Relaxed structures from a DFT study of B on Al's site next to a vacancy of Al in AlN (P63mc)

They can include metastable forms and reference structures, such as a clean host or a free molecule. Learned potentials proposed many of the starting structures, and made any amorphous part.

A periodic cell (Al148BN150, charge -1, net moment 2 μB), relaxed in HSE06:
299
Lattice="15.5237 0 0 -7.7618 13.4439 0 0 0 14.9044" pbc="T T T"
Al 9.323 1.739 0.006
Al 12.42 1.704 0.003
Al 3.102 1.79 -0.001
Al 6.206 1.797 0.002
Al 1.553 4.484 0.001
Al 4.659 4.485 0.001
Al 7.766 4.469 -0.001
Al 10.862 4.466 0.006
Al -3.107 7.163 0
Al 3.104 7.169 0.001
Al 9.319 7.156 0.004
Al -1.546 9.863 0.002
Al 1.587 9.898 0.004
Al 4.63 9.876 0.017
Al -3.083 12.551 0
Al 0.034 12.571 0.008
B 3.031 12.569 0.034
N 3.078 12.556 1.686
N 0.019 1.807 1.904
N 3.112 1.798 1.901
N 6.207 1.798 1.901
N 9.302 1.792 1.898
N 12.4 1.797 1.903
N -1.556 4.478 1.897
N 1.559 4.49 1.902
N 4.659 4.486 1.901
N 7.76 4.48 1.899
N 10.858 4.482 1.904
N -3.106 7.168 1.9
N 0 7.173 1.897
N 3.105 7.171 1.9
N 6.207 7.173 1.898
N 9.316 7.159 1.905
N 7.769 9.834 1.904
N -4.654 9.856 1.899
N -1.55 9.86 1.9
N 1.555 9.862 1.895
N 4.651 9.857 1.894
N -6.186 12.555 1.902
N -3.091 12.551 1.901
N -0.004 12.556 1.898
N 6.205 12.548 2.103
Al 10.86 0.88 2.424
Al 13.976 0.94 2.438
Al 7.8 11.631 2.433
Al 1.559 11.665 2.428
Al 4.596 11.656 2.405
Al 1.556 0.898 2.478
Al 4.657 0.898 2.485
Al 7.755 0.902 2.485
Al 0.005 3.59 2.477
Al 3.106 3.587 2.484
Al 6.208 3.588 2.486
Al 9.312 3.583 2.482
Al 12.411 3.583 2.474
Al -1.553 6.269 2.478
Al 1.552 6.277 2.485
Al 4.658 6.276 2.485
Al 7.76 6.274 2.483
Al 10.867 6.27 2.487
Al -3.105 8.961 2.481
Al 0.001 8.965 2.479
Al 3.101 8.959 2.482
Al 6.214 8.968 2.48
Al 9.319 8.954 2.48
Al -4.648 11.653 2.475
Al -1.549 11.652 2.484
N 10.86 0.88 4.34
N 1.563 11.66 4.341
N 4.631 11.66 4.329
N 1.556 0.899 4.381
N 4.659 0.897 4.385
N 7.757 0.898 4.38
N 13.972 0.908 4.36
N 0.001 3.592 4.38
N 3.106 3.588 4.385
N 6.208 3.587 4.386
N 9.312 3.584 4.381
N 12.415 3.587 4.376
N -1.552 6.275 4.38
N 1.553 6.278 4.385
N 4.656 6.277 4.385
N 7.759 6.274 4.384
N 10.867 6.273 4.387
N -3.102 8.961 4.382
N 0.001 8.965 4.379
N 3.103 8.963 4.376
N 6.205 8.965 4.378
N 9.318 8.959 4.382
N -4.65 11.65 4.379
N 7.767 11.647 4.36
N -1.549 11.65 4.382
Al 12.414 1.787 4.938
Al 4.654 9.869 4.947
Al 6.206 12.551 4.917
Al -0.001 1.794 4.955
Al 3.104 1.793 4.967
Al 6.208 1.794 4.971
Al 9.316 1.788 4.951
Al -1.555 4.479 4.964
Al 1.551 4.483 4.968
Al 4.656 4.484 4.971
Al 7.762 4.482 4.97
Al 10.866 4.479 4.967
Al -3.104 7.169 4.969
Al -0.001 7.172 4.968
Al 3.104 7.173 4.971
Al 6.208 7.175 4.968
Al 9.314 7.17 4.969
Al -4.656 9.859 4.965
Al -1.552 9.859 4.968
Al 1.554 9.867 4.951
Al 7.763 9.861 4.955
Al -6.21 12.547 4.953
Al -3.103 12.547 4.967
Al 0.005 12.548 4.953
Al 3.101 12.551 4.961
N 12.414 1.79 6.843
N 4.654 9.866 6.849
N 6.204 12.547 6.828
N -0.004 1.792 6.857
N 3.105 1.794 6.865
N 6.21 1.793 6.87
N 9.314 1.791 6.852
N -1.555 4.481 6.864
N 1.551 4.483 6.867
N 4.656 4.484 6.869
N 7.762 4.482 6.869
N 10.865 4.479 6.867
N -3.105 7.17 6.868
N -0.002 7.172 6.869
N 3.103 7.176 6.87
N 6.208 7.173 6.867
N 9.313 7.169 6.868
N -4.657 9.858 6.864
N -1.552 9.859 6.868
N 1.552 9.863 6.853
N 7.76 9.86 6.857
N -6.211 12.547 6.855
N -3.104 12.548 6.866
N 0.002 12.547 6.854
N 3.103 12.548 6.855
Al 1.548 0.895 7.446
Al 10.867 0.9 7.442
Al 13.966 0.891 7.44
Al 6.206 8.97 7.449
Al 1.551 11.652 7.446
Al 4.663 11.656 7.442
Al 7.755 11.656 7.441
Al 4.655 0.896 7.454
Al 7.765 0.895 7.451
Al -0.003 3.582 7.452
Al 3.102 3.585 7.454
Al 6.209 3.586 7.456
Al 9.314 3.581 7.453
Al 12.418 3.577 7.451
Al -1.554 6.271 7.457
Al 1.551 6.275 7.456
Al 4.657 6.278 7.456
Al 7.76 6.276 7.456
Al 10.866 6.272 7.455
Al -3.107 8.963 7.455
Al 0.002 8.965 7.454
Al 3.105 8.972 7.452
Al 9.311 8.966 7.451
Al -4.661 11.652 7.451
Al -1.551 11.653 7.452
N 1.549 0.896 9.341
N 10.864 0.899 9.332
N 13.964 0.89 9.34
N -0.003 3.583 9.348
N 6.201 8.969 9.348
N 9.311 8.964 9.347
N -4.66 11.652 9.347
N 1.548 11.651 9.338
N 4.659 11.655 9.336
N 7.754 11.656 9.338
N 4.656 0.896 9.351
N 7.765 0.895 9.353
N 3.103 3.586 9.351
N 6.208 3.586 9.353
N 9.312 3.579 9.353
N 12.418 3.575 9.351
N -1.553 6.27 9.356
N 1.551 6.275 9.353
N 4.656 6.277 9.353
N 7.759 6.275 9.354
N 10.865 6.27 9.352
N -3.106 8.962 9.354
N 0.003 8.965 9.356
N 3.104 8.972 9.356
N -1.55 11.654 9.353
Al -0.008 1.784 9.942
Al 3.098 1.79 9.938
Al 6.209 1.791 9.937
Al 9.322 1.786 9.949
Al -1.556 4.472 9.946
Al 1.547 4.478 9.941
Al 4.654 4.483 9.939
Al 7.763 4.481 9.941
Al 10.868 4.475 9.942
Al -3.107 7.168 9.942
Al -0.002 7.17 9.943
Al 3.103 7.175 9.938
Al 6.208 7.178 9.942
Al 9.313 7.173 9.941
Al -4.663 9.861 9.943
Al -1.554 9.86 9.941
Al 1.552 9.87 9.95
Al 4.657 9.875 9.95
Al 7.758 9.868 9.943
Al -6.219 12.547 9.943
Al -3.109 12.547 9.941
Al 0.005 12.546 9.946
Al 3.104 12.552 9.912
Al 12.416 1.779 9.955
Al 6.208 12.548 9.962
N -0.002 1.784 11.827
N 3.105 1.794 11.834
N 6.21 1.793 11.834
N 12.396 1.767 11.849
N -1.561 4.469 11.845
N 1.548 4.481 11.836
N 4.656 4.485 11.836
N 7.764 4.479 11.84
N 10.866 4.474 11.836
N -3.106 7.167 11.839
N -0.002 7.174 11.842
N 3.103 7.178 11.835
N 6.206 7.179 11.84
N 9.314 7.168 11.835
N -4.66 9.859 11.839
N -1.553 9.859 11.838
N 7.756 9.856 11.825
N -3.101 12.546 11.837
N 0.013 12.544 11.85
N -6.213 12.55 11.827
N 3.094 12.553 11.784
N 9.323 1.779 11.854
N 1.553 9.88 11.856
N 4.651 9.888 11.858
N 6.193 12.539 11.857
Al 1.544 0.89 12.428
Al 4.653 0.895 12.423
Al 7.759 0.897 12.426
Al -0.005 3.566 12.435
Al 3.101 3.584 12.424
Al 6.208 3.585 12.422
Al 9.319 3.575 12.427
Al 12.412 3.555 12.441
Al -1.556 6.264 12.428
Al 1.551 6.272 12.423
Al 4.656 6.279 12.423
Al 7.762 6.277 12.423
Al 10.864 6.267 12.424
Al -3.109 8.963 12.426
Al 0.002 8.971 12.428
Al 3.106 8.971 12.427
Al 6.209 8.983 12.427
Al 9.303 8.969 12.434
Al -4.669 11.656 12.435
Al -1.547 11.652 12.425
Al 4.626 11.701 12.439
Al 10.865 0.848 12.461
Al 13.971 0.878 12.504
Al 1.587 11.68 12.45
Al 7.75 11.655 12.503
N 1.566 0.9 14.32
N 4.664 0.9 14.32
N 7.751 0.901 14.319
N 13.967 1.026 14.314
N 9.319 3.547 14.325
N 0.017 3.6 14.326
N 3.111 3.59 14.321
N 6.209 3.587 14.319
N 12.379 3.556 14.333
N -1.552 6.266 14.325
N 1.555 6.281 14.319
N 4.657 6.278 14.32
N 7.758 6.267 14.322
N 10.867 6.257 14.322
N 9.327 8.922 14.326
N -3.096 8.96 14.323
N 0.022 8.99 14.326
N 3.101 8.956 14.32
N 6.184 8.99 14.325
N 7.895 11.562 14.31
N -4.614 11.656 14.326
N -1.51 11.656 14.323
N 4.182 11.663 14.332
N 10.835 0.679 14.392
N 1.687 11.754 14.384
Al -0.019 1.768 14.897
Al -1.564 4.446 14.896
Al 0.003 7.176 14.902
Al 6.207 7.185 14.902
Al -4.665 9.862 14.898
Al 7.773 9.877 14.9
Al -6.229 12.535 14.893

A periodic cell (Al148BN150, charge -2, net moment 1 μB), relaxed in HSE06:
299
Lattice="15.5237 0 0 -7.7618 13.4439 0 0 0 14.9044" pbc="T T T"
Al 0.02 1.783 0.001
Al 3.14 1.799 0.03
B 6.259 1.841 0.042
Al 9.256 1.806 0.008
Al 12.405 1.794 0.002
Al 4.672 4.428 0.007
Al 7.761 4.438 0.01
Al -1.551 4.477 0.003
Al 1.554 4.478 0.005
Al 10.87 4.481 0.005
Al -3.106 7.18 -0.001
Al 0 7.168 0.003
Al 3.106 7.164 -0.001
Al 6.209 7.162 0.004
Al 9.305 7.151 0.002
Al 4.651 9.864 0.001
Al 6.196 12.55 0.007
Al -0.096 12.581 0.003
Al 3.091 12.559 0.008
N 6.224 1.813 1.684
N 0.004 1.792 1.901
N 3.105 1.802 1.901
N 9.315 1.801 1.9
N 12.417 1.794 1.901
N -1.551 4.477 1.903
N 1.552 4.481 1.902
N 4.656 4.48 1.898
N 7.767 4.481 1.9
N 10.87 4.48 1.902
N -3.105 7.164 1.902
N 0.003 7.161 1.903
N 3.106 7.169 1.899
N 6.208 7.169 1.901
N 9.309 7.158 1.902
N -4.664 9.844 1.901
N -1.552 9.844 1.9
N 1.55 9.864 1.896
N 4.654 9.861 1.901
N 7.756 9.857 1.899
N -6.23 12.551 1.904
N 0.005 12.558 1.9
N 3.107 12.554 1.905
N 6.198 12.551 1.906
N -3.107 12.562 2.224
Al 4.685 0.892 2.427
Al 7.736 0.904 2.422
Al 6.212 3.562 2.43
Al 1.564 0.884 2.482
Al 10.861 0.899 2.482
Al 13.973 0.897 2.484
Al 0.003 3.581 2.486
Al 3.105 3.583 2.487
Al 9.317 3.586 2.485
Al 12.42 3.585 2.487
Al -1.553 6.275 2.483
Al 1.552 6.273 2.486
Al 4.657 6.271 2.481
Al 7.76 6.271 2.484
Al 10.867 6.276 2.484
Al -3.107 8.973 2.475
Al -0.009 8.966 2.475
Al 3.097 8.967 2.478
Al 6.209 8.965 2.481
Al 9.318 8.963 2.474
Al -4.645 11.661 2.451
Al -1.572 11.658 2.45
Al 1.54 11.662 2.472
Al 4.651 11.654 2.488
Al 7.761 11.654 2.48
N 7.748 0.913 4.342
N 6.216 3.584 4.345
N 1.554 0.901 4.384
N 10.866 0.9 4.382
N 13.97 0.9 4.385
N 4.675 0.975 4.367
N 0 3.586 4.386
N 3.099 3.599 4.381
N 9.318 3.59 4.381
N 12.419 3.585 4.387
N -1.552 6.27 4.385
N 1.554 6.273 4.386
N 4.657 6.274 4.381
N 7.757 6.272 4.383
N 10.865 6.271 4.385
N -3.106 8.957 4.382
N 0.008 8.952 4.38
N 3.104 8.962 4.381
N 6.204 8.961 4.383
N 9.303 8.95 4.38
N -4.709 11.625 4.393
N -1.504 11.622 4.389
N 1.563 11.655 4.376
N 4.654 11.652 4.388
N 7.746 11.651 4.384
Al -3.104 12.556 4.771
Al 9.304 1.792 4.949
Al -0.001 12.552 4.942
Al 0.005 1.791 4.968
Al 3.114 1.801 4.957
Al 6.212 1.805 4.97
Al 12.417 1.792 4.971
Al -1.551 4.481 4.971
Al 1.553 4.484 4.972
Al 4.662 4.476 4.952
Al 7.759 4.479 4.954
Al 10.867 4.482 4.971
Al -3.105 7.173 4.964
Al 0.001 7.171 4.966
Al 3.105 7.171 4.968
Al 6.208 7.171 4.968
Al 9.311 7.169 4.966
Al -4.665 9.858 4.958
Al -1.547 9.858 4.959
Al 1.548 9.864 4.96
Al 4.654 9.859 4.968
Al 7.761 9.859 4.962
Al -6.215 12.543 4.963
Al 3.102 12.549 4.966
Al 6.206 12.548 4.968
N -3.105 12.555 6.78
N 0.008 12.558 6.848
N -0.002 1.795 6.868
N 3.102 1.8 6.859
N 6.218 1.802 6.864
N 9.315 1.796 6.852
N 12.418 1.793 6.87
N -1.552 4.48 6.87
N 1.554 4.482 6.873
N 4.66 4.482 6.856
N 7.761 4.482 6.857
N 10.866 4.48 6.871
N -3.105 7.164 6.863
N 0.002 7.168 6.867
N 3.106 7.171 6.87
N 6.208 7.17 6.87
N 9.311 7.167 6.866
N -4.66 9.85 6.86
N -1.551 9.852 6.861
N 1.553 9.861 6.862
N 4.655 9.859 6.869
N 7.758 9.858 6.863
N 6.205 12.55 6.869
N -6.22 12.554 6.865
N 3.104 12.551 6.867
Al 1.557 0.898 7.449
Al 4.657 0.878 7.41
Al 7.765 0.896 7.441
Al 6.21 3.588 7.449
Al -3.105 8.964 7.442
Al -0.002 8.967 7.449
Al 9.315 8.965 7.449
Al -4.64 11.662 7.405
Al -1.567 11.665 7.403
Al 1.544 11.656 7.449
Al 10.861 0.898 7.453
Al 13.972 0.896 7.456
Al 0.002 3.584 7.457
Al 3.111 3.581 7.454
Al 9.31 3.583 7.451
Al 12.419 3.585 7.456
Al -1.553 6.276 7.453
Al 1.552 6.275 7.457
Al 4.657 6.271 7.455
Al 7.762 6.272 7.454
Al 10.866 6.276 7.453
Al 3.101 8.966 7.456
Al 6.21 8.965 7.455
Al 4.654 11.654 7.455
Al 7.763 11.652 7.45
N 1.558 0.903 9.347
N 4.659 0.892 9.318
N 7.768 0.9 9.329
N 6.21 3.592 9.341
N -3.105 8.959 9.333
N 0.003 8.963 9.344
N 9.31 8.961 9.344
N -4.65 11.655 9.316
N -1.555 11.659 9.317
N 1.547 11.655 9.347
N 7.76 11.651 9.345
N 10.862 0.901 9.354
N 13.972 0.898 9.355
N 0.002 3.585 9.355
N 3.112 3.584 9.359
N 9.31 3.583 9.355
N 12.419 3.585 9.355
N -1.551 6.273 9.351
N 1.554 6.274 9.355
N 4.656 6.27 9.357
N 7.761 6.27 9.355
N 10.865 6.273 9.35
N 3.101 8.965 9.356
N 6.208 8.963 9.354
N 4.654 11.654 9.353
Al 0.008 1.789 9.943
Al 3.121 1.781 9.941
Al 6.209 1.788 9.903
Al 12.417 1.791 9.943
Al -1.551 4.483 9.941
Al 1.557 4.479 9.941
Al 7.756 4.477 9.948
Al 10.864 4.482 9.939
Al -3.105 7.177 9.938
Al -0.002 7.177 9.941
Al 3.105 7.172 9.945
Al 6.21 7.171 9.942
Al 9.314 7.175 9.942
Al -4.653 9.867 9.926
Al -1.558 9.87 9.924
Al 1.544 9.867 9.946
Al 4.655 9.862 9.944
Al 7.766 9.862 9.944
Al -6.198 12.545 9.928
Al -3.104 12.547 9.941
Al 3.096 12.548 9.943
Al 6.212 12.546 9.942
Al -0.013 12.556 9.939
Al 9.303 1.788 9.95
Al 4.665 4.476 9.952
N 0.009 1.79 11.842
N 6.217 1.798 11.778
N 12.415 1.791 11.841
N -1.549 4.479 11.838
N 1.559 4.477 11.837
N 10.865 4.479 11.835
N -3.105 7.165 11.832
N 0.001 7.171 11.836
N 3.108 7.17 11.843
N 6.208 7.17 11.84
N 9.309 7.166 11.837
N -4.653 9.853 11.805
N -1.56 9.855 11.804
N 1.545 9.871 11.844
N 4.654 9.861 11.84
N 7.763 9.861 11.839
N 6.207 12.548 11.836
N -6.213 12.556 11.807
N -3.104 12.562 11.835
N -0.006 12.582 11.828
N 3.098 12.551 11.836
N 3.134 1.781 11.85
N 9.297 1.791 11.854
N 4.673 4.47 11.858
N 7.751 4.471 11.851
Al 1.574 0.882 12.425
Al 4.715 0.888 12.435
Al 10.853 0.896 12.429
Al 13.975 0.893 12.425
Al 0.005 3.581 12.426
Al 3.111 3.573 12.43
Al 9.313 3.585 12.429
Al 12.419 3.585 12.424
Al -1.553 6.278 12.425
Al 1.55 6.274 12.426
Al 4.661 6.266 12.431
Al 7.76 6.268 12.428
Al 10.867 6.277 12.424
Al -3.106 8.976 12.421
Al -0.02 8.978 12.436
Al 3.095 8.971 12.43
Al 6.212 8.967 12.428
Al 9.328 8.974 12.436
Al 1.523 11.673 12.442
Al 4.651 11.657 12.427
Al 7.778 11.659 12.435
Al 7.717 0.916 12.458
Al 6.214 3.536 12.452
Al -4.652 11.653 12.481
Al -1.563 11.652 12.482
N 1.592 0.903 14.322
N 10.831 0.911 14.326
N 13.967 0.903 14.324
N 4.905 1.304 14.325
N 0.002 3.581 14.322
N 3.1 3.587 14.322
N 9.322 3.59 14.322
N 12.419 3.584 14.32
N 4.668 6.241 14.327
N 7.743 6.233 14.324
N -1.553 6.264 14.322
N 1.556 6.264 14.321
N 10.866 6.264 14.321
N -3.109 8.948 14.312
N 0.004 8.933 14.324
N 9.295 8.918 14.325
N 3.097 8.966 14.326
N 6.202 8.956 14.325
N -4.825 11.565 14.268
N -1.415 11.571 14.268
N 1.55 11.701 14.332
N 4.642 11.66 14.323
N 7.717 11.662 14.326
N 7.586 1.029 14.388
N 6.229 3.42 14.382
Al -4.656 9.893 14.894
Al -1.566 9.901 14.894
Al 1.521 9.888 14.896
Al 7.772 9.866 14.898
Al -6.187 12.522 14.902

A periodic cell (Al148BN150, charge -3), relaxed in HSE06:
299
Lattice="15.5237 0 0 -7.7618 13.4439 0 0 0 14.9044" pbc="T T T"
Al 9.34 1.724 0.002
Al 3.1 1.79 0.002
Al 6.21 1.798 0.006
Al 1.557 4.488 0.006
Al 4.661 4.489 0.005
Al 7.767 4.471 0.003
Al 10.863 4.461 0.007
Al -3.108 7.162 0.002
Al 0.004 7.176 0
Al 3.104 7.175 0.007
Al 6.2 7.206 -0.001
Al 9.315 7.159 0.007
Al -1.548 9.865 0.004
B 3.099 12.486 0.005
Al -3.086 12.552 0.005
Al 0.029 12.565 0.012
N 3.078 12.542 1.693
N 0.02 1.808 1.902
N 3.113 1.799 1.905
N 6.207 1.799 1.906
N 9.305 1.788 1.899
N 12.407 1.79 1.897
N -1.556 4.476 1.899
N 1.56 4.49 1.907
N 4.661 4.486 1.906
N 7.761 4.48 1.903
N 10.859 4.48 1.906
N -3.107 7.167 1.903
N -0.002 7.17 1.902
N 3.104 7.165 1.907
N 6.209 7.173 1.901
N 9.316 7.159 1.908
N 4.649 9.848 1.893
N 7.769 9.84 1.902
N -4.655 9.857 1.902
N -1.554 9.859 1.904
N 1.55 9.856 1.898
N -6.186 12.554 1.902
N -3.093 12.552 1.906
N -0.013 12.556 1.907
N 6.214 12.548 2.342
Al 10.873 0.856 2.409
Al 1.572 11.666 2.419
Al 4.644 11.675 2.382
Al 1.546 0.892 2.478
Al 4.656 0.898 2.487
Al 7.76 0.898 2.484
Al 13.978 0.895 2.456
Al 0.003 3.58 2.478
Al 3.105 3.587 2.486
Al 6.21 3.588 2.488
Al 9.315 3.575 2.479
Al 12.414 3.566 2.469
Al -1.553 6.265 2.478
Al 1.553 6.277 2.488
Al 4.659 6.281 2.486
Al 7.758 6.277 2.483
Al 10.865 6.267 2.488
Al -3.108 8.962 2.482
Al 0.004 8.966 2.479
Al 3.11 8.968 2.475
Al 6.206 8.984 2.471
Al 9.309 8.961 2.48
Al -4.657 11.656 2.478
Al -1.55 11.653 2.487
Al 7.765 11.652 2.459
N 10.859 0.879 4.339
N 1.543 11.658 4.342
N 1.559 0.9 4.386
N 4.661 0.898 4.388
N 7.755 0.899 4.383
N 13.974 0.978 4.393
N 0.008 3.603 4.383
N 3.108 3.589 4.388
N 6.209 3.587 4.389
N 9.311 3.583 4.382
N 12.409 3.596 4.376
N -1.553 6.275 4.383
N 1.551 6.277 4.389
N 4.656 6.274 4.388
N 7.76 6.271 4.386
N 10.867 6.271 4.389
N 3.093 8.948 4.376
N 9.325 8.946 4.384
N -3.102 8.959 4.385
N -0.003 8.962 4.381
N 6.206 8.962 4.38
N -4.637 11.649 4.383
N -1.552 11.649 4.387
N 4.568 11.619 4.352
N 7.833 11.61 4.398
Al 6.2 12.545 4.674
Al 9.322 1.782 4.947
Al 12.412 1.792 4.943
Al 1.555 9.868 4.946
Al 4.643 9.866 4.946
Al -0.001 1.802 4.964
Al 3.103 1.792 4.967
Al 6.21 1.793 4.973
Al -1.556 4.475 4.96
Al 1.552 4.485 4.969
Al 4.657 4.485 4.973
Al 7.763 4.481 4.971
Al 10.866 4.479 4.966
Al -3.105 7.168 4.969
Al -0.002 7.172 4.969
Al 3.103 7.173 4.97
Al 6.208 7.179 4.966
Al 9.315 7.167 4.969
Al -4.658 9.859 4.964
Al -1.552 9.858 4.969
Al 7.769 9.854 4.965
Al -6.201 12.542 4.965
Al -3.101 12.547 4.97
Al 0.004 12.546 4.952
Al 3.094 12.541 4.958
N 12.404 1.797 6.848
N 6.204 12.546 6.757
N 0.008 1.8 6.864
N 3.111 1.798 6.866
N 6.211 1.794 6.872
N 9.311 1.793 6.851
N -1.555 4.482 6.863
N 1.554 4.486 6.87
N 4.658 4.484 6.872
N 7.762 4.481 6.871
N 10.864 4.481 6.868
N -3.105 7.169 6.871
N -0.002 7.172 6.871
N 3.103 7.173 6.872
N 6.209 7.168 6.867
N 9.315 7.166 6.87
N 7.761 9.846 6.866
N -4.655 9.857 6.865
N -1.552 9.858 6.871
N 1.55 9.861 6.853
N 4.652 9.852 6.85
N -3.1 12.548 6.87
N -0.001 12.547 6.856
N -6.198 12.552 6.865
N 3.09 12.552 6.854
Al 1.551 0.897 7.445
Al 10.866 0.896 7.441
Al 13.965 0.868 7.394
Al 6.202 8.97 7.449
Al 1.554 11.652 7.448
Al 4.678 11.665 7.396
Al 7.735 11.667 7.397
Al 4.656 0.896 7.456
Al 7.768 0.894 7.452
Al -0.003 3.582 7.452
Al 3.103 3.586 7.456
Al 6.21 3.586 7.458
Al 9.315 3.579 7.453
Al 12.418 3.575 7.45
Al -1.553 6.27 7.458
Al 1.552 6.276 7.459
Al 4.657 6.28 7.457
Al 7.76 6.277 7.457
Al 10.865 6.271 7.457
Al -3.107 8.963 7.458
Al 0.005 8.967 7.456
Al 3.107 8.975 7.454
Al 9.31 8.965 7.453
Al -4.66 11.652 7.453
Al -1.549 11.654 7.456
N 1.557 0.9 9.334
N 10.861 0.899 9.328
N 13.966 0.888 9.313
N -0.002 3.589 9.346
N 12.419 3.58 9.347
N 6.199 8.966 9.345
N 9.316 8.962 9.347
N -4.654 11.649 9.347
N 1.548 11.65 9.338
N 4.66 11.656 9.304
N 7.752 11.658 9.313
N 4.658 0.897 9.352
N 7.765 0.895 9.354
N 3.105 3.588 9.352
N 6.21 3.587 9.356
N 9.313 3.58 9.354
N -1.553 6.272 9.358
N 1.552 6.277 9.356
N 4.656 6.278 9.355
N 7.759 6.275 9.355
N 10.866 6.271 9.355
N -3.105 8.962 9.356
N 0.004 8.966 9.358
N 3.103 8.973 9.356
N -1.548 11.654 9.356
Al -0.01 1.781 9.924
Al 3.098 1.79 9.941
Al 6.212 1.79 9.942
Al 12.42 1.774 9.939
Al -1.556 4.471 9.949
Al 1.547 4.479 9.944
Al 4.655 4.486 9.944
Al 7.765 4.482 9.945
Al 10.871 4.473 9.946
Al -3.106 7.168 9.947
Al -0.001 7.172 9.948
Al 3.105 7.183 9.945
Al 6.207 7.184 9.946
Al 9.313 7.176 9.945
Al -4.664 9.862 9.947
Al -1.552 9.861 9.946
Al 7.754 9.874 9.929
Al -6.224 12.547 9.927
Al -3.108 12.546 9.945
Al 3.116 12.546 9.918
Al 9.326 1.783 9.952
Al 1.557 9.873 9.959
Al 4.659 9.889 9.954
Al 0.012 12.544 9.954
Al 6.199 12.545 9.954
N 0.008 1.79 11.802
N 3.11 1.797 11.834
N 6.212 1.794 11.836
N 12.395 1.773 11.824
N -1.559 4.471 11.845
N 1.551 4.484 11.837
N 4.658 4.487 11.839
N 7.765 4.481 11.843
N 10.867 4.475 11.838
N -3.106 7.168 11.842
N -0.003 7.174 11.845
N 3.104 7.18 11.838
N 6.207 7.179 11.842
N 9.315 7.169 11.838
N -4.66 9.86 11.842
N -1.553 9.859 11.842
N 4.655 9.89 11.849
N 7.756 9.854 11.808
N -3.1 12.548 11.838
N 6.189 12.539 11.841
N -6.207 12.556 11.806
N 3.097 12.554 11.781
N 9.321 1.782 11.852
N 1.554 9.879 11.858
N 0.013 12.543 11.851
Al 1.541 0.89 12.421
Al 4.655 0.896 12.427
Al 7.765 0.893 12.432
Al 12.416 3.545 12.446
Al -0.004 3.56 12.438
Al 3.102 3.586 12.428
Al 6.21 3.587 12.426
Al 9.321 3.572 12.432
Al -1.554 6.262 12.434
Al 1.555 6.276 12.43
Al 4.656 6.285 12.429
Al 7.76 6.281 12.429
Al 10.863 6.266 12.43
Al -3.111 8.965 12.432
Al 0.008 8.974 12.436
Al 3.117 8.985 12.446
Al 6.203 8.996 12.429
Al 9.295 8.977 12.438
Al -4.677 11.661 12.438
Al -1.545 11.655 12.432
Al 10.875 0.843 12.463
Al 13.975 0.878 12.489
Al 1.602 11.682 12.48
Al 7.745 11.661 12.487
Al 4.622 11.709 12.552
N 1.573 0.905 14.314
N 4.666 0.904 14.324
N 7.747 0.905 14.323
N 13.988 1.084 14.268
N 9.315 3.549 14.328
N 0.029 3.613 14.326
N 3.115 3.592 14.325
N 6.209 3.588 14.322
N 12.377 3.562 14.333
N -1.554 6.265 14.329
N 1.556 6.278 14.324
N 4.658 6.276 14.324
N 7.754 6.27 14.327
N 10.864 6.258 14.326
N 3.09 8.934 14.329
N 9.325 8.92 14.328
N -3.101 8.959 14.328
N 0.014 8.984 14.33
N 6.178 8.998 14.322
N 7.938 11.552 14.27
N -4.608 11.66 14.327
N -1.525 11.656 14.327
N 10.842 0.691 14.376
N 1.627 11.747 14.391
N 4.229 11.666 14.354
Al 12.434 1.677 14.898
Al -0.021 1.772 14.895
Al -1.563 4.437 14.896
Al -4.673 9.868 14.899
Al 1.593 9.909 14.903
Al 7.759 9.896 14.898
Al 4.607 9.959 14.9
Al -6.235 12.536 14.894
